Relaxed point defects in AsSbLi6 (I41/amd)

Each is one defect in a periodic cell, named by the atoms that it adds and removes. Nearby atoms may have rearranged, and its site needn't be the most stable one. Unless it was free, the lattice is the bulk crystal's, which may come from another functional.

One interstitial H atom (As10HLi60Sb10, charge +1), loosely relaxed in r2SCAN:
81
Lattice="9.4708 3.1569 -6.4017 -3.1569 9.4708 -6.4017 9.4708 3.1569 6.4017" pbc="T T T"
As 6.315 9.449 -9.573
Sb 9.469 12.619 -9.604
Li 4.729 8.051 -7.99
Li 7.884 8.056 -8
Li 1.58 10.895 -8.028
Li 4.724 10.87 -7.992
Li 7.9 10.878 -7.992
Li 11.054 10.886 -7.99
Li 9.467 6.424 -6.615
Li 9.458 12.637 -6.611
Sb 6.319 6.314 -6.399
As 3.129 9.458 -6.398
As 9.491 9.458 -6.406
Sb 12.665 12.684 -6.402
As 15.682 15.698 -6.369
Li 0.233 9.449 -6.166
Li 6.319 9.467 -6.205
Li 12.639 9.474 -6.2
Li 4.573 4.788 -4.796
Li 8.017 4.77 -4.763
Li 1.751 7.839 -4.779
Li 4.572 7.887 -4.814
Li 8.053 7.897 -4.8
Li 10.903 7.886 -4.799
Li 4.563 11.038 -4.818
Li 8.066 11.034 -4.82
Li 10.89 11.042 -4.817
Li 1.754 11.073 -4.776
Li 14.368 11.056 -4.803
Li 10.943 4.802 -4.698
Li -1.718 7.827 -4.739
Li 14.339 14.133 -4.67
Li 0.023 6.278 -3.365
Li 6.293 6.348 -3.384
Li 12.682 6.371 -3.37
Li 12.579 12.571 -3.374
Sb 6.32 3.159 -3.205
As 3.163 6.31 -3.186
As 9.47 6.317 -3.199
Sb 6.316 9.47 -3.222
Sb 12.631 9.469 -3.206
As 9.475 12.608 -3.216
Li 3.217 3.251 -3.047
Li 3.127 9.413 -3.035
Li 9.493 9.431 -3.025
Li 15.768 9.514 -3.008
Li 9.467 3.163 -2.935
Li 1.671 1.486 -1.738
Li 4.694 11.168 -1.723
Li 7.927 11.17 -1.654
Li 1.602 4.898 -1.6
Li 4.753 4.906 -1.587
Li 7.883 4.91 -1.595
Li 11.061 4.911 -1.593
Li 14.209 4.891 -1.619
Li 4.735 7.741 -1.597
Li 7.895 7.73 -1.603
Li 11.052 7.731 -1.591
Li 14.217 7.756 -1.611
Li 17.329 7.758 -1.633
Li 11.041 11.179 -1.615
Li 6.323 3.149 -0.209
Li 6.318 9.444 -0.22
Li 12.627 9.473 -0.223
H 1.317 0.596 -0.033
Sb 3.152 3.134 -0.003
Sb 9.467 3.158 -0.007
As 6.31 6.324 -0.002
As 12.656 6.325 0.002
Sb 9.458 9.472 0.005
Li 9.454 6.304 0.207
Li 15.587 6.321 0.228
Li 4.91 4.75 1.591
Li 7.716 4.743 1.592
Li 11.226 4.749 1.588
Li 14.033 4.711 1.622
Li 7.729 7.892 1.604
Li 11.211 7.892 1.586
Li 9.466 3.155 2.911
As 6.312 3.168 3.192
Sb 9.476 6.304 3.207

One interstitial H atom (As10HLi60Sb10, charge -1), loosely relaxed in r2SCAN:
81
Lattice="9.4708 3.1569 -6.4017 -3.1569 9.4708 -6.4017 9.4708 3.1569 6.4017" pbc="T T T"
As 6.256 12.568 -12.73
Sb 9.477 12.617 -9.696
As 6.328 9.444 -9.592
Li 6.269 12.532 -9.454
Li 4.749 8.036 -7.981
Li 7.87 8.021 -8.015
Li 4.708 10.843 -7.995
Li 7.929 10.888 -7.993
Li 11.023 10.864 -8.018
Li 1.654 10.868 -7.851
Li 9.536 12.989 -7.035
Li 9.449 6.447 -6.567
Sb 12.68 12.61 -6.455
Sb 6.306 6.277 -6.388
As 9.475 9.357 -6.446
As 3.22 9.441 -6.332
Li -0.003 9.46 -6.289
Li 6.348 9.514 -6.16
Li 12.516 9.516 -6.137
H 9.449 12.566 -5.473
Li 8.225 11.271 -5.013
Li 10.675 11.285 -5.011
Li 10.722 13.956 -4.896
Li 4.554 4.66 -4.771
Li 8.022 4.694 -4.807
Li 10.858 4.725 -4.819
Li -1.736 7.833 -4.813
Li 1.743 7.844 -4.83
Li 4.615 7.857 -4.815
Li 8.05 7.918 -4.778
Li 10.862 7.91 -4.755
Li 14.369 11.033 -4.787
Li 1.767 11.051 -4.818
Li 4.586 11.068 -4.791
Li 14.335 14.124 -4.772
Li -0.001 6.24 -3.394
Li 6.319 6.291 -3.411
Li 12.627 6.319 -3.395
Li 12.481 12.546 -3.371
Li 6.388 12.611 -3.395
Sb 6.269 3.091 -3.193
As 3.166 6.313 -3.226
As 9.428 6.297 -3.247
Sb 6.347 9.486 -3.207
Sb 12.615 9.499 -3.193
Li 3.206 9.349 -3.072
Li 15.801 9.411 -2.984
Li 9.458 9.703 -2.984
Li 3.166 2.866 -2.897
As 9.476 12.606 -2.794
Li 10.931 4.92 -1.713
Li 14.348 4.944 -1.733
Li 1.629 4.852 -1.635
Li 4.682 4.877 -1.606
Li 7.884 4.901 -1.633
Li 4.748 7.687 -1.607
Li 7.925 7.723 -1.608
Li 11.001 7.742 -1.647
Li 14.228 7.721 -1.622
Li 4.737 11.201 -1.623
Li 1.496 1.393 -1.453
Li 17.378 7.701 -1.549
Li 7.839 11.175 -1.474
Li 11.104 11.162 -1.452
Li 6.352 3.249 -0.197
Li 12.664 9.35 -0.189
Li 6.263 9.414 -0.21
Sb 9.39 3.163 -0.056
As 12.635 6.301 -0.101
As 6.314 6.297 -0.012
Sb 9.473 9.385 0.039
Sb 3.151 3.178 0.052
Li 9.557 6.241 0.261
Li 15.73 6.214 0.277
Li 11.376 4.475 1.482
Li 7.745 4.731 1.596
Li 4.876 4.772 1.593
Li 7.736 7.837 1.601
Li 11.248 7.81 1.634
As 6.34 3.199 3.165
Sb 9.502 6.24 3.207

One interstitial H atom (As10HLi60Sb10, atomic moments summing to 0.5 μB), loosely relaxed in r2SCAN:
81
Lattice="9.4708 3.1569 -6.4017 -3.1569 9.4708 -6.4017 9.4708 3.1569 6.4017" pbc="T T T"
As 6.296 9.448 -9.612
Sb 9.465 12.626 -9.635
Li 4.733 8.048 -7.976
Li 7.87 8.052 -8.017
Li 4.734 10.882 -7.998
Li 7.862 10.871 -8.036
Li 11.062 10.863 -8.044
Li 1.65 10.909 -7.907
Li 9.478 12.625 -6.812
Li 9.427 6.419 -6.575
As 9.425 3.147 -6.365
Sb 6.303 6.314 -6.395
As 9.465 9.45 -6.436
As 3.193 9.476 -6.366
Sb 12.635 12.616 -6.426
Li -0.006 9.468 -6.181
Li 6.315 9.492 -6.174
Li 12.571 9.487 -6.184
H 9.469 12.629 -5.074
Li 8.108 11.14 -4.877
Li 10.813 11.14 -4.867
Li 10.823 14.111 -4.873
Li 4.568 4.701 -4.777
Li 8.029 4.736 -4.806
Li 10.861 4.75 -4.811
Li -1.765 7.869 -4.805
Li 1.754 7.878 -4.812
Li 4.586 7.886 -4.805
Li 8.047 7.928 -4.78
Li 10.859 7.921 -4.775
Li 14.356 11.028 -4.806
Li 1.75 11.066 -4.806
Li 4.578 11.074 -4.798
Li 14.35 14.185 -4.799
Li -0.007 6.294 -3.417
Li 6.306 6.312 -3.409
Li 12.616 6.33 -3.415
Li 12.643 12.61 -3.384
Sb 6.29 3.126 -3.199
As 3.166 6.313 -3.219
As 9.449 6.313 -3.217
Sb 6.333 9.495 -3.199
Sb 12.608 9.497 -3.196
Li 9.443 3.167 -3.03
Li 3.174 9.458 -3.032
Li 15.779 9.473 -2.988
Li 3.163 3.035 -2.937
Li 9.45 9.58 -2.936
As 9.461 12.629 -2.927
Li 1.594 4.887 -1.627
Li 4.711 4.893 -1.606
Li 7.887 4.914 -1.616
Li 11.026 4.914 -1.635
Li 14.227 4.917 -1.638
Li 4.728 7.714 -1.616
Li 7.901 7.728 -1.606
Li 11.023 7.741 -1.623
Li 14.217 7.73 -1.619
Li 17.354 7.738 -1.576
Li 4.723 11.214 -1.599
Li 1.492 1.444 -1.499
Li 7.81 11.189 -1.505
Li 11.12 11.179 -1.502
Li 6.347 3.226 -0.191
Li 6.264 9.406 -0.195
Li 12.658 9.366 -0.174
Sb 3.143 3.177 0.017
Sb 9.441 3.17 -0.026
As 6.31 6.312 -0.012
As 12.63 6.336 -0.036
Sb 9.463 9.445 0.018
Li 9.505 6.298 0.219
Li 15.764 6.293 0.228
Li 11.275 4.648 1.523
Li 4.886 4.762 1.597
Li 7.729 4.751 1.6
Li 7.725 7.87 1.597
Li 11.228 7.858 1.623
Li 9.452 3.175 3.013
As 6.317 3.179 3.188
Sb 9.484 6.289 3.2
